Relaxed structures from a DFT study of the aqueous equilibrium [TeO(OH)2(H2O)2] + Cl⁻ + H⁺ ⇌ [TeCl(OH)3(H2O)2]

They can include metastable forms and fragments. Learned potentials proposed many of the starting structures.

A dissolved species (1 Cl, 5 H, 4 O and 1 Te atoms, singlet), relaxed in B3LYP-D4 in a continuum of water:
11
pbc="F F F"
Te 0.442 0.405 -0.324
Cl -0.129 2.983 0.276
O 1.172 -1.455 -0.256
O -0.281 0.068 1.474
O 2.264 0.849 0.296
O -1.853 -0.789 -0.912
H 0.573 -2.059 -0.73
H -0.645 0.899 1.835
H 2.32 1.804 0.484
H -2.028 -1.549 -0.333
H -1.834 -1.157 -1.811

A dissolved species (1 Cl, 3 H, 3 O and 1 Te atoms, singlet), relaxed in B3LYP-D4 in a continuum of water:
8
pbc="F F F"
Te -0.693 -0.058 -0.194
Cl -0.85 -1.257 2.172
O -0.046 0.998 -1.763
O 0.165 1.391 0.8
O 0.889 -1.186 -0.466
H 0.96 -1.844 0.252
H -0.556 0.759 -2.558
H 0.131 1.196 1.756

A dissolved species (1 Cl, 7 H, 5 O and 1 Te atoms, singlet), relaxed in B3LYP-D4 in a continuum of water:
14
pbc="F F F"
Te 0.419 -0.06 0.208
Cl 3.073 0.546 0.544
O -0.774 2.36 0.636
O 1.085 -1.927 0.124
O -0.181 -0.669 -2.398
O 0.414 0.01 2.181
O -1.393 -0.846 0.516
H -0.942 -0.141 -2.689
H -1.847 -0.959 -0.337
H -1.243 2.614 -0.175
H 2.06 -1.917 0.082
H -0.481 -1.59 -2.471
H 1.286 0.328 2.48
H -1.475 2.25 1.299

A dissolved species (1 Cl, 1 H, 2 O and 1 Te atoms, singlet), relaxed in B3LYP-D4 in a continuum of water:
5
pbc="F F F"
Te 0.917 0.418 -0.139
Cl -0.859 1.785 -1.109
O -0.163 -0.214 1.384
O 0.835 -1.023 -1.256
H -0.73 -0.967 1.12

A dissolved species with 12 outer waters (1 Cl, 29 H, 16 O and 1 Te atoms, singlet), relaxed in B3LYP-D4 in a continuum of water:
47
pbc="F F F"
Te 0.583 1.005 -1.463
Cl -0.112 3.658 -0.656
O 1.281 -0.805 -1.875
O 0.337 0.59 0.427
O 2.491 1.446 -1.221
O -1.737 -0.068 -1.52
H 0.828 -1.563 -1.402
H -0.486 1.021 0.813
H 2.657 2.335 -0.783
H -1.828 -0.811 -0.872
H -1.864 -0.462 -2.427
O -2.08 -2.081 0.302
H -2.922 -2.561 0.283
H -1.834 -1.977 1.264
O -1.16 -1.879 2.818
H -0.214 -1.834 2.561
H -1.356 -1.004 3.234
O -1.971 -1.037 -4.02
H -2.428 -1.891 -4.066
H -1.031 -1.231 -4.269
O -3.68 1.482 -0.368
H -3.072 0.916 -0.903
H -4.415 0.901 -0.121
O 2.951 3.693 0.157
H 3.114 3.232 1.018
H 2.012 3.964 0.175
O -1.789 0.586 3.895
H -1.1 0.938 4.478
H -1.762 1.154 3.09
O 3.713 -0.109 0.796
H 3.028 -0.743 1.098
H 3.302 0.338 0.023
O 0.297 -2.96 -0.634
H -0.64 -2.797 -0.358
H 0.295 -3.773 -1.159
O 3.536 2.152 2.363
H 3.599 1.289 1.881
H 2.788 2.045 2.971
O 1.411 -1.617 1.595
H 1.008 -0.806 1.204
H 1.226 -2.293 0.912
O 0.699 -1.359 -4.511
H 0.992 -1.202 -3.581
H 1.001 -2.254 -4.726
O -1.738 1.88 1.475
H -1.401 2.758 1.216
H -2.526 1.735 0.888

A dissolved species with 12 outer waters (1 Cl, 27 H, 15 O and 1 Te atoms, singlet), relaxed in B3LYP-D4 in a continuum of water:
44
pbc="F F F"
Te -2.309 0.784 -0.481
Cl -2.672 0.311 2.299
O -1.916 1.146 -2.378
O -0.646 1.686 0.001
O -1.49 -1.002 -0.673
H -1.462 -1.544 0.172
H -0.966 0.94 -2.665
H -0.323 1.525 0.933
O 1.79 -3.791 -0.731
H 1.67 -3.585 0.225
H 1.089 -4.425 -0.942
O -3.183 3.305 -0.343
H -2.714 3.713 -1.113
H -2.778 3.706 0.443
O 2.229 -0.284 0.992
H 1.549 0.221 1.486
H 1.809 -0.528 0.127
O 1.433 -2.777 1.833
H 1.838 -1.889 1.665
H 1.834 -3.111 2.649
O 0.326 1.189 2.451
H -0.518 0.864 2.828
H 0.57 1.971 2.97
O -1.266 -2.446 1.559
H -0.298 -2.55 1.744
H -1.594 -1.768 2.179
O -2.616 -4.866 1.751
H -2.518 -5.168 2.666
H -2.134 -4.008 1.72
O 0.579 0.799 -3.215
H 0.91 0.022 -2.71
H 0.964 1.572 -2.733
O 1.144 -1.163 -1.361
H 1.382 -2.117 -1.286
H 0.183 -1.124 -1.138
O 1.349 2.857 -1.55
H 0.613 2.543 -0.982
H 2.162 2.559 -1.079
O -1.878 3.913 -2.668
H -1.838 2.929 -2.706
H -0.959 4.188 -2.529
O 3.571 1.856 -0.196
H 3.17 1.1 0.297
H 3.917 2.447 0.49

A dissolved species with 12 outer waters (1 Cl, 31 H, 17 O and 1 Te atoms, singlet), relaxed in B3LYP-D4 in a continuum of water:
50
pbc="F F F"
Te 0.693 -0.396 0.958
Cl 3.654 0.334 1.057
O -0.265 2.09 1.329
O 1.26 -2.283 0.868
O 0.027 -0.843 -1.631
O 0.854 -0.45 2.906
O -1.182 -0.974 1.212
H -0.485 -0.048 -1.951
H -1.511 -1.53 0.443
H -0.035 2.492 0.453
H 2.049 -2.381 0.254
H -0.649 -1.553 -1.532
H 0.957 0.472 3.29
H -1.241 1.968 1.342
O -1.933 -2.525 -0.823
H -1.694 -3.396 -0.44
H -2.902 -2.469 -1.006
O -4.497 -1.836 -1.414
H -4.326 -0.867 -1.325
H -5.173 -2.034 -0.748
O 2.396 -0.944 -2.83
H 1.457 -0.998 -2.51
H 2.384 -1.195 -3.766
O 0.463 2.93 -1.151
H 0.601 3.866 -1.359
H 1.313 2.467 -1.385
O 3.443 -2.359 -0.709
H 3.877 -1.63 -0.226
H 3.146 -1.937 -1.551
O -3.8 0.838 -1.187
H -4.503 1.473 -1.392
H -3.563 1 -0.238
O 3.678 2.611 3.271
H 3.758 1.951 2.548
H 3.847 3.465 2.845
O 1.004 2.092 3.771
H 0.549 2.333 2.934
H 1.943 2.36 3.636
O -0.457 -4.449 0.469
H -0.751 -4.759 1.339
H 0.145 -3.693 0.662
O 2.76 1.61 -1.719
H 2.644 0.78 -2.233
H 3.101 1.298 -0.853
O -1.353 1.303 -2.466
H -0.835 1.996 -1.997
H -2.221 1.235 -2.008
O -2.856 1.136 1.342
H -3.432 1.154 2.121
H -2.335 0.294 1.399

A dissolved species with 12 outer waters (1 Cl, 31 H, 17 O and 1 Te atoms, singlet), relaxed in B3LYP-D4 in a continuum of water:
50
pbc="F F F"
Te 0.236 1.383 1.208
Cl -0.067 4.304 1.296
O 1.043 -0.397 1.162
O 0.746 1.428 3.125
O 2.068 1.987 0.675
O -1.924 0.36 2.209
H 0.401 -1.1 0.85
H 0.313 2.178 3.618
H 2.069 2.96 0.611
H -1.813 -0.572 2.509
H -2.648 0.344 1.534
O -0.111 0.851 -1.336
H -0.143 1.636 -1.938
H 0.633 0.293 -1.688
O -3.886 0.343 0.292
H -3.411 -0.196 -0.386
H -4.657 -0.186 0.546
O 0.573 -0.946 4.515
H 0.664 -0.101 4.012
H 1.451 -1.353 4.482
O 3.807 0.321 -0.663
H 4.464 0.858 -1.131
H 3.235 0.968 -0.187
O -2.15 -0.949 -1.341
H -1.454 -0.247 -1.405
H -2.007 -1.526 -2.127
O 1.601 0.967 -4.541
H 1.709 0.296 -3.825
H 1.157 0.5 -5.264
O 1.892 -0.662 -2.344
H 2.647 -0.411 -1.757
H 1.641 -1.59 -2.129
O 0.066 2.827 -3.215
H -0.755 3.005 -3.699
H 0.582 2.213 -3.795
O 0.832 -3.143 -1.737
H 1.317 -3.981 -1.701
H 0.399 -3.037 -0.858
O -1.355 -2.206 3.09
H -1.966 -2.675 3.677
H -0.625 -1.854 3.665
O -1.383 -2.686 -3.358
H -1.098 -2.237 -4.168
H -0.549 -2.915 -2.885
O -0.627 -2.356 0.442
H -0.995 -2.478 1.345
H -1.313 -1.891 -0.099
O -0.422 3.573 4.322
H -0.374 4.067 3.474
H 0.189 4.035 4.917
